Relaxed structures: Mg3Sr on amorphous HfSiO4

The learned potential PET-MAD made the oxide and the electrode by melting and quenching. DFT then relaxed the atoms toward forces of 0.1 eV/Å.

A periodic stack of oxide and electrode (Hf19Mg29O76Si19Sr10), relaxed in r2SCAN:
153
Lattice="10.5 0 0 0 10.5 0 0 0 26.4243" pbc="T T T"
O 4.615 10.18 0.073
Hf 6.293 3.004 0.166
O 6.117 6.498 0.35
O 9.592 8.225 0.351
O 9.651 0.675 0.576
O 6.857 8.95 0.639
O 2.438 8.35 0.931
Si 6.009 10.319 0.881
Hf 2.753 0.035 1.034
O 4.768 4.32 0.986
O 2.72 6.006 1.373
O 9.673 5.971 1.463
Si 6.364 7.617 1.481
O 3.458 1.882 1.561
O 0.851 3.662 1.635
Hf 2.817 3.729 1.719
O 7.266 3.732 1.88
Si 9.957 0.709 2.172
O 5.004 7.96 2.289
O 5.902 0.148 2.427
O 1.076 0.402 2.48
O 7.551 7.326 2.505
Hf 9.71 4.065 2.607
Hf 9.382 7.926 2.587
O 9.235 9.858 2.722
Hf 2.976 7.41 2.792
O 9.492 2.086 2.852
O 3.202 9.472 3.112
Si 6.654 4.072 3.369
O 5.777 5.459 3.414
O 0.984 7.709 3.411
O 2.95 3.978 3.669
O 5.859 2.838 3.993
Hf 5.227 9.584 3.954
O 0.146 4.965 4.109
O 8.016 4.421 4.242
Hf 2.064 0.231 4.342
O 3.769 6.704 4.506
Si 5.365 6.377 4.711
O 9.354 7.973 4.7
O 5.998 7.882 4.849
O 1.706 2.038 4.941
O 3.973 0.407 4.97
Si 0.45 7.984 4.957
Si 2.631 3.366 5.126
O 6.479 0.034 5.158
O 1.131 9.357 5.508
Hf 5.51 1.743 5.647
Si 0.441 5.208 5.683
O 3.948 3.075 6.017
O 5.924 5.533 6.013
O 0.845 6.8 5.99
O 1.795 4.408 6.101
Hf 7.717 4.501 6.335
O 7.21 2.669 6.402
Sr 7.607 8.854 6.452
O 9.65 4.842 6.561
Sr 4.177 4.719 7.898
Mg 7.609 1.669 8.11
Sr 1.375 8.572 8.282
Mg 4.781 0.816 8.863
Sr 0.348 2.316 9.627
Mg 8.096 9.812 9.893
Mg 5.204 8.372 10.218
Mg 6.656 3.251 10.361
Sr 8.613 6.158 10.702
Mg 2.064 5.959 10.761
Mg 2.829 10.498 11.153
Mg 3.658 2.965 11.329
Mg 5.694 0.595 11.807
Mg 5.016 5.81 11.932
Mg 0.035 9.332 11.893
Mg 8.611 1.376 12.262
Mg 7.271 8.758 12.917
Mg 1.058 1.539 13.164
Mg 6.098 3.393 13.346
Mg 2.521 4.439 14.075
Mg 3.821 1.498 14.155
Sr 3.528 8.431 14.231
Mg 6.849 6.11 14.367
Mg 9.904 7.169 14.584
Mg 6.774 0.763 14.672
Mg 9.685 10.206 14.784
Sr 9.222 3.484 15.232
Mg 7.078 8.496 16.151
Mg 4.875 0.251 16.85
Mg 1.366 5.723 16.91
Sr 5.15 4.195 17.11
Sr 1.508 1.476 17.23
Mg 8.291 0.467 17.494
Mg 10.475 8.517 17.499
Mg 8.613 5.996 17.564
Mg 3.085 8.465 17.988
Mg 8.324 3.162 18.826
Si 4.155 1.648 18.998
O 4.921 3.111 19.463
O 2.576 1.848 19.583
O 3.775 8.422 19.995
O 4.898 0.774 20.363
O 7.649 2.693 20.746
O 2.33 6.15 20.74
Si 3.628 7.09 20.878
O 5.011 6.273 20.977
Hf 5.666 2.565 21.242
Sr 0.095 9.248 21.248
O 10.479 1.443 21.479
Hf 1.926 1.882 21.489
Hf 4.203 9.798 21.582
O 2.299 10.367 21.645
O 1.6 3.839 21.814
O 8.477 10.256 21.935
Si 1.675 5.39 22.04
Hf 8.673 1.754 22.185
O 7.299 5.679 22.216
O 3.882 2.204 22.302
Si 5.731 5.757 22.347
O 6.087 9.143 22.252
O 0.278 6.104 22.39
O 3.386 7.845 22.362
O 5.221 4.21 22.498
Si 7.621 9.14 22.742
O 8.617 7.871 22.765
O 6.544 1.469 22.876
Hf 8.98 5.916 23.2
O 8.97 3.687 23.303
O 2.764 5.566 23.331
O 5.16 6.65 23.601
O 4.078 10.212 23.661
Si 3.55 6.982 23.836
O 2.012 1.995 23.87
Hf 3.897 3.383 23.952
O 9.035 1.367 24.324
Hf 5.771 0.409 24.384
O 0.253 9.646 24.443
O 7.486 9.629 24.354
Hf 2.158 10.219 24.6
Si 9.134 2.94 24.756
O 2.66 8.029 24.775
O 4.94 2.103 25.063
O 5.56 4.465 25.125
O 9.026 6.126 25.157
Si 1.511 2.575 25.338
O 0.085 3.298 25.347
Hf 9.208 9.984 25.54
O 3.735 6.257 25.61
O 2.673 3.64 25.692
O 7.989 3.377 25.768
O 0.96 6.48 25.932
O 1.623 1.154 26.111
Si 5.016 5.458 26.269
O 6.785 0.956 26.4
Si 9.921 6.632 26.4
Si 2.409 7.048 26.375

A periodic stack of oxide and electrode (Hf19Mg29O76Si19Sr10), relaxed in r2SCAN:
153
Lattice="10.5 0 0 0 10.5 0 0 0 27.14" pbc="T T T"
O 3.818 9.797 0.035
O 1.753 3.392 0.184
Si 8.813 8.76 0.309
O 1.49 0.471 0.539
O 5.66 7.802 0.462
O 8.329 10.313 0.524
Hf 7.43 4.11 0.699
O 4.219 1.682 0.851
Hf 0.003 4.606 0.905
O 2.591 7.813 1.243
O 7.165 2.058 1.476
Hf 2.059 1.994 1.57
Si 7.537 0.474 1.747
O 8.502 8.02 1.7
Hf 4.622 8.804 1.737
O 8.638 5.14 1.931
O 0.401 6.37 2.066
O 6.02 10.406 2.117
O 0.381 3.091 2.294
O 5.831 4.154 2.31
Si 1.552 7.434 2.451
Hf 5.285 2.204 2.562
O 0.84 8.874 2.847
O 3.352 2.651 3.019
O 8.498 0.404 3.088
O 3.335 9.703 3.136
Hf 8.99 6.828 3.166
O 4.716 7.422 3.202
O 1.311 0.925 3.341
Si 1.807 9.922 3.677
Hf 5.506 5.549 3.869
O 2.165 6.93 3.861
O 7.231 6.652 4.013
Hf 10.364 2.312 4.088
O 8.534 2.954 4.441
O 3.645 4.896 4.442
O 5.274 1.862 4.515
O 8.907 8.563 4.481
Si 8.735 10.178 4.555
O 9.995 5.74 4.747
Hf 3.686 8.088 4.953
Hf 3.397 2.947 5.134
O 1.305 3.264 5.093
O 9.956 0.563 5.176
O 6.356 4.325 5.202
O 2.025 9.494 5.225
Hf 1.741 5.487 5.423
O 7.389 10.21 5.476
O 5.263 6.836 5.631
O 5.098 9.383 5.562
Si 7.592 3.423 5.674
Hf 6.918 8.114 5.667
Hf 5.632 0.737 6.243
Si 9.421 5.696 6.311
O 2.774 6.915 6.411
O 3.706 1.595 6.605
O 7.052 2.228 6.635
O 8.651 4.266 6.657
O 8.323 6.836 6.675
O 0.37 5.755 7.046
Sr 1.222 0.375 7.071
Mg 4.435 5.785 7.161
Mg 7.374 7.016 8.546
Sr 1.565 7.178 8.651
Sr 3.775 2.623 8.915
Sr 8.021 2.83 8.858
Mg 5.433 9.331 9.026
Mg 8.719 9.742 9.502
Mg 4.758 5.958 10.117
Mg 0.398 1.424 10.384
Mg 2.936 10.29 11.147
Mg 7.093 7.668 11.489
Sr 1.168 4.662 11.841
Mg 6.263 0.348 11.873
Mg 6.744 4.375 11.946
Mg 4.143 2.748 12.537
Mg 4.009 7.738 12.724
Mg 9.216 9.729 12.728
Mg 8.939 2.303 12.823
Mg 1.204 1.289 13.613
Mg 3.959 0.138 14.079
Mg 1.366 8.736 14.082
Mg 6.522 9.043 14.431
Mg 6.426 2.136 14.496
Mg 5.245 5.428 14.574
Sr 8.831 5.934 14.618
Mg 2.18 5.847 15.01
Mg 3.568 2.982 15.505
Mg 3.855 8.273 16.05
Sr 9.038 0.158 16.218
Mg 0.443 3.342 16.361
Mg 2.091 0.304 16.636
Mg 5.347 0.452 16.864
Mg 6.724 7.462 17.216
Mg 4.08 5.603 17.437
Sr 0.223 6.846 18.104
Sr 6.866 3.621 18.237
Mg 3.204 2.47 18.506
Sr 4.118 9.442 19.814
O 0.518 4.78 19.982
O 3.005 3.393 20.349
O 8.985 6.55 20.299
O 8.503 3.9 20.4
O 7.903 9.387 20.45
Si 9.571 5.089 20.715
O 6.114 3.118 20.794
O 5.697 0.377 21.011
Si 1.765 4.23 20.977
Si 7.25 0.084 21.33
O 8.12 1.455 21.32
Si 7.59 2.984 21.436
Hf 4.419 2.107 21.45
Hf 7.891 7.777 21.584
O 2.271 5.613 21.652
O 1.026 3.228 22.018
O 2.082 8.211 22.241
O 9.808 5.122 22.287
O 6.13 7.171 22.306
Si 2.228 6.711 22.844
O 7.331 9.838 22.826
O 7.78 3.494 22.954
O 3.333 2.947 23.105
O 9.137 7.522 23.066
O 5.567 1.812 23.3
Hf 2.438 9.897 23.288
Si 1.701 2.615 23.359
O 1.371 1.067 23.507
Si 9.814 6.13 23.546
O 3.723 6.575 23.528
Si 5.34 6.626 23.621
O 4.36 9.617 23.629
O 5.907 5.06 23.83
O 0.924 6.372 23.82
Hf 5.925 0.046 24.1
Si 7.411 4.362 24.272
O 8.676 5.381 24.529
Hf 4.715 3.213 24.684
O 1.255 3.471 24.665
O 5.821 7.403 24.96
O 1.968 9.181 25.036
O 6.733 3.406 25.427
O 3.853 1.579 25.473
O 3.478 4.461 25.61
Si 1.9 4.276 25.928
O 5.953 0.336 26.094
O 7.914 8.095 26.267
Si 6.559 7.211 26.415
O 0.947 5.473 26.457
Si 4.483 0.7 26.687
O 6.833 5.67 26.781
Hf 1.729 9.189 26.941
O 9.14 3.668 27.041
O 10.354 8.65 27.053
